Relaxed structures: R-3m NaHoS2(0001) on Pn-3m SiC2N4(100)

10 cells of NaHoS2(0001) on 3 of SiC2N4(100), with [1-100] along [010]; the film is strained by +1.3% and −2.5% in the plane and +0.6% along its normal. The learned potential PET-MAD placed the film on the substrate, for up to three pairs of terminations. DFT then relaxed up to 6 Å on each side of the interface, with the rest of the substrate held and the rest of the film rigid, and the same atoms of each slab alone.

The interface (36 C, 30 Ho, 72 N, 30 Na, 60 S and 18 Si atoms), relaxed in r2SCAN+rVV10:
246
Lattice="6.6394 0 0 0 19.9182 0 0 0 53.76" pbc="T T F"
N 6.25 0.354 6.686
N 6.25 6.994 6.686
N 6.25 13.633 6.686
C 5.962 1.147 7.497
C 5.962 7.786 7.497
C 5.962 14.426 7.497
N 5.722 2.094 8.366
N 5.722 8.734 8.366
N 5.722 15.373 8.366
Si 4.474 2.384 9.316
Si 4.474 9.023 9.316
Si 4.474 15.663 9.316
N 3.151 1.415 9.547
N 3.151 8.054 9.547
N 3.151 14.694 9.547
C 2.099 1.264 10.139
C 2.099 7.904 10.139
C 2.099 14.543 10.139
N 4.364 3.817 10.175
N 4.364 10.457 10.175
N 4.364 17.096 10.175
C 5.108 4.778 10.32
C 5.108 11.418 10.32
C 5.108 18.057 10.32
N 5.747 5.762 10.504
N 5.747 12.401 10.504
N 5.747 19.041 10.504
N 1.057 1.089 10.695
N 1.057 7.728 10.695
N 1.057 14.368 10.695
Si 0.055 0.045 11.576
Si 0.055 6.684 11.576
Si 0.055 13.323 11.576
N 5.674 0.966 12.505
N 0.966 5.673 12.505
N 5.674 7.605 12.505
N 0.966 12.313 12.505
N 5.674 14.245 12.505
N 0.966 18.952 12.505
C 4.98 1.66 13.199
C 1.66 4.98 13.199
C 4.98 8.299 13.199
C 1.66 11.619 13.199
C 4.98 14.939 13.199
C 1.66 18.258 13.199
N 4.286 2.354 13.893
N 2.354 4.286 13.893
N 4.286 8.993 13.893
N 2.354 10.925 13.893
N 4.286 15.633 13.893
N 2.354 17.564 13.893
Si 3.32 3.32 14.859
Si 3.32 9.959 14.859
Si 3.32 16.599 14.859
N 2.354 2.354 15.825
N 4.286 4.286 15.825
N 2.354 8.993 15.825
N 4.286 10.925 15.825
N 2.354 15.633 15.825
N 4.286 17.564 15.825
C 1.66 1.66 16.519
C 4.98 4.98 16.519
C 1.66 8.299 16.519
C 4.98 11.619 16.519
C 1.66 14.939 16.519
C 4.98 18.258 16.519
N 0.966 0.966 17.213
N 5.674 5.673 17.213
N 0.966 7.605 17.213
N 5.674 12.313 17.213
N 0.966 14.245 17.213
N 5.674 18.952 17.213
Si 0 0 18.179
Si 0 6.639 18.179
Si 0 13.279 18.179
N 5.674 0.966 19.145
N 0.966 5.673 19.145
N 5.674 7.605 19.145
N 0.966 12.313 19.145
N 5.674 14.245 19.145
N 0.966 18.952 19.145
C 4.98 1.66 19.838
C 1.66 4.98 19.838
C 4.98 8.299 19.838
C 1.66 11.619 19.838
C 4.98 14.939 19.838
C 1.66 18.258 19.838
N 4.286 2.354 20.532
N 2.354 4.286 20.532
N 4.286 8.993 20.532
N 2.354 10.925 20.532
N 4.286 15.633 20.532
N 2.354 17.564 20.532
Si 3.282 3.283 21.479
Si 3.407 10.059 21.517
Si 3.242 16.514 21.5
N 2.252 2.267 22.343
N 4.471 11.046 22.342
N 2.195 15.594 22.416
N 4.176 4.249 22.529
N 2.467 9.041 22.509
N 4.218 17.485 22.504
C 1.492 1.416 22.668
C 5.033 5.009 22.857
C 5.541 11.257 22.89
N 0.654 0.572 22.973
C 2.094 8.047 23.045
C 2.034 14.518 22.977
C 5.175 17.794 23.138
N 5.864 5.851 23.169
N 6.558 11.55 23.462
N 1.706 7.037 23.61
N 1.81 13.5 23.561
Si 1.612 11.794 23.665
Si 0.751 5.733 23.833
N 6.139 18.107 23.82
Si 0.811 19.092 23.865
N 1.164 4.33 24.488
N 2.203 18.838 24.598
C 2.261 3.868 24.978
N 2.296 11.225 25.064
C 2.821 17.934 25.26
N 3.239 3.366 25.378
C 2.81 10.095 25.352
N 3.346 9.099 25.691
N 3.497 17.182 25.853
Na 3.841 7.627 27.444
Na 3.831 11.405 27.465
Na 3.894 15.551 27.512
Na 3.957 3.473 27.556
Na 3.893 19.323 27.563
S 4.996 1.481 29.046
S 4.981 5.53 29.017
S 4.972 13.47 29.018
S 1.682 3.509 29.08
S 1.671 7.503 29.089
S 4.986 9.501 29.079
S 1.673 11.478 29.098
S 1.681 15.47 29.102
S 5.012 17.451 29.119
S 1.677 19.432 29.092
Ho 6.094 3.518 30.528
Ho 6.085 7.503 30.543
Ho 6.084 11.484 30.544
Ho 2.742 1.52 30.566
Ho 2.738 5.509 30.554
Ho 2.734 9.49 30.583
Ho 2.74 13.47 30.566
Ho 6.096 15.448 30.559
Ho 2.744 17.447 30.601
Ho 6.101 19.442 30.583
S 0.512 1.535 32.095
S 3.861 3.516 32.08
S 0.505 5.502 32.083
S 3.851 7.49 32.098
S 0.502 9.491 32.102
S 3.853 11.486 32.102
S 0.51 13.465 32.1
S 3.858 15.45 32.108
S 0.515 17.446 32.12
S 3.852 19.455 32.112
Na 4.931 1.521 33.877
Na 1.612 3.513 33.877
Na 4.931 5.505 33.877
Na 1.612 7.497 33.877
Na 4.931 9.488 33.877
Na 1.612 11.48 33.877
Na 4.931 13.472 33.877
Na 1.612 15.464 33.877
Na 4.931 17.456 33.877
Na 1.612 19.447 33.877
S 2.733 1.521 35.654
S 6.053 3.513 35.654
S 2.733 5.505 35.654
S 6.053 7.497 35.654
S 2.733 9.488 35.654
S 6.053 11.48 35.654
S 2.733 13.472 35.654
S 6.053 15.464 35.654
S 2.733 17.456 35.654
S 6.053 19.447 35.654
Ho 0.506 1.521 37.172
Ho 3.826 3.513 37.172
Ho 0.506 5.505 37.172
Ho 3.826 7.497 37.172
Ho 0.506 9.488 37.172
Ho 3.826 11.48 37.172
Ho 0.506 13.472 37.172
Ho 3.826 15.464 37.172
Ho 0.506 17.456 37.172
Ho 3.826 19.447 37.172
S 4.916 1.521 38.69
S 1.597 3.513 38.69
S 4.916 5.504 38.69
S 1.597 7.496 38.69
S 4.916 9.488 38.69
S 1.597 11.48 38.69
S 4.916 13.472 38.69
S 1.597 15.463 38.69
S 4.916 17.455 38.69
S 1.597 19.447 38.69
Na 2.718 1.521 40.466
Na 6.038 3.513 40.466
Na 2.718 5.505 40.466
Na 6.038 7.497 40.466
Na 2.718 9.488 40.466
Na 6.038 11.48 40.466
Na 2.718 13.472 40.466
Na 6.038 15.464 40.466
Na 2.718 17.456 40.466
Na 6.038 19.447 40.466
S 0.513 1.521 42.245
S 0.513 5.505 42.245
S 0.513 9.488 42.245
S 0.513 13.472 42.245
S 0.513 17.456 42.245
S 3.799 3.513 42.253
S 3.799 7.497 42.253
S 3.799 11.481 42.253
S 3.799 15.464 42.253
S 3.799 19.448 42.253
Ho 4.921 1.519 43.766
Ho 1.562 3.509 43.797
Ho 4.921 5.502 43.766
Ho 1.562 7.493 43.797
Ho 4.921 9.486 43.766
Ho 1.562 11.476 43.797
Ho 4.921 13.47 43.766
Ho 1.562 15.46 43.797
Ho 4.921 17.453 43.766
Ho 1.562 19.444 43.797
S 2.67 1.52 45.342
S 5.991 3.513 45.294
S 2.67 5.504 45.342
S 5.991 7.497 45.294
S 2.67 9.488 45.342
S 5.991 11.48 45.294
S 2.67 13.471 45.342
S 5.991 15.464 45.294
S 2.67 17.455 45.342
S 5.991 19.448 45.294
Na 3.769 3.511 46.711
Na 3.769 7.495 46.711
Na 3.769 11.479 46.711
Na 3.769 15.462 46.711
Na 3.769 19.446 46.711

The strained slab of R-3m NaHoS2(0001) alone (30 Ho, 30 Na and 60 S atoms), relaxed in r2SCAN+rVV10:
120
Lattice="6.6394 0 0 0 19.9182 0 0 0 33.6" pbc="T T F"
Na 3.611 0.171 7.291
Na 3.611 4.154 7.291
Na 3.611 8.138 7.291
Na 3.611 12.122 7.291
Na 3.611 16.105 7.291
S 1.388 0.171 8.704
S 4.716 2.163 8.656
S 1.388 4.154 8.704
S 4.716 6.146 8.656
S 1.388 8.138 8.704
S 4.716 10.13 8.656
S 1.388 12.122 8.704
S 4.716 14.113 8.656
S 1.388 16.105 8.704
S 4.716 18.097 8.656
Ho 5.821 0.17 10.189
Ho 2.458 2.162 10.21
Ho 5.821 4.154 10.189
Ho 2.458 6.146 10.209
Ho 5.821 8.137 10.189
Ho 2.458 10.129 10.209
Ho 5.821 12.121 10.189
Ho 2.458 14.113 10.209
Ho 5.821 16.105 10.189
Ho 2.458 18.096 10.209
S 3.58 0.171 11.713
S 0.229 2.163 11.715
S 3.58 4.154 11.713
S 0.229 6.146 11.715
S 3.58 8.138 11.713
S 0.229 10.13 11.715
S 3.58 12.122 11.713
S 0.229 14.113 11.715
S 3.58 16.105 11.713
S 0.229 18.097 11.715
Na 1.339 0.171 13.503
Na 4.659 2.163 13.503
Na 1.339 4.155 13.503
Na 4.659 6.146 13.503
Na 1.339 8.138 13.503
Na 4.659 10.13 13.503
Na 1.339 12.122 13.503
Na 4.659 14.114 13.503
Na 1.339 16.106 13.503
Na 4.659 18.098 13.503
S 5.781 0.171 15.279
S 2.461 2.163 15.279
S 5.781 4.155 15.279
S 2.461 6.146 15.279
S 5.781 8.138 15.279
S 2.461 10.13 15.279
S 5.781 12.122 15.279
S 2.461 14.114 15.279
S 5.781 16.106 15.279
S 2.461 18.097 15.279
Ho 3.554 0.171 16.797
Ho 0.234 2.163 16.797
Ho 3.554 4.155 16.797
Ho 0.234 6.146 16.797
Ho 3.554 8.138 16.797
Ho 0.234 10.13 16.797
Ho 3.554 12.122 16.797
Ho 0.234 14.114 16.797
Ho 3.554 16.106 16.797
Ho 0.234 18.098 16.797
S 1.325 0.171 18.315
S 4.644 2.163 18.315
S 1.325 4.154 18.315
S 4.644 6.146 18.315
S 1.325 8.138 18.315
S 4.644 10.13 18.315
S 1.325 12.122 18.315
S 4.644 14.113 18.315
S 1.325 16.105 18.315
S 4.644 18.097 18.315
Na 5.766 0.171 20.092
Na 2.446 2.163 20.092
Na 5.766 4.155 20.092
Na 2.446 6.146 20.092
Na 5.766 8.138 20.092
Na 2.446 10.13 20.092
Na 5.766 12.122 20.092
Na 2.446 14.114 20.092
Na 5.766 16.106 20.092
Na 2.446 18.098 20.092
S 3.526 0.172 21.878
S 0.241 2.163 21.871
S 3.526 4.155 21.878
S 0.241 6.146 21.871
S 3.526 8.139 21.878
S 0.241 10.13 21.871
S 3.526 12.123 21.878
S 0.241 14.114 21.871
S 3.526 16.106 21.878
S 0.241 18.097 21.871
Ho 1.29 0.167 23.422
Ho 4.649 2.16 23.391
Ho 1.29 4.151 23.422
Ho 4.649 6.144 23.391
Ho 1.29 8.135 23.422
Ho 4.649 10.128 23.391
Ho 1.29 12.118 23.422
Ho 4.649 14.111 23.391
Ho 1.29 16.102 23.422
Ho 4.649 18.095 23.391
S 5.719 0.171 24.919
S 5.719 4.155 24.919
S 5.719 8.139 24.919
S 5.719 12.122 24.919
S 5.719 16.106 24.919
S 2.398 2.162 24.967
S 2.398 6.146 24.967
S 2.398 10.129 24.967
S 2.398 14.113 24.967
S 2.398 18.097 24.967
Na 3.497 0.17 26.337
Na 3.497 4.153 26.337
Na 3.497 8.137 26.337
Na 3.497 12.121 26.337
Na 3.497 16.104 26.337
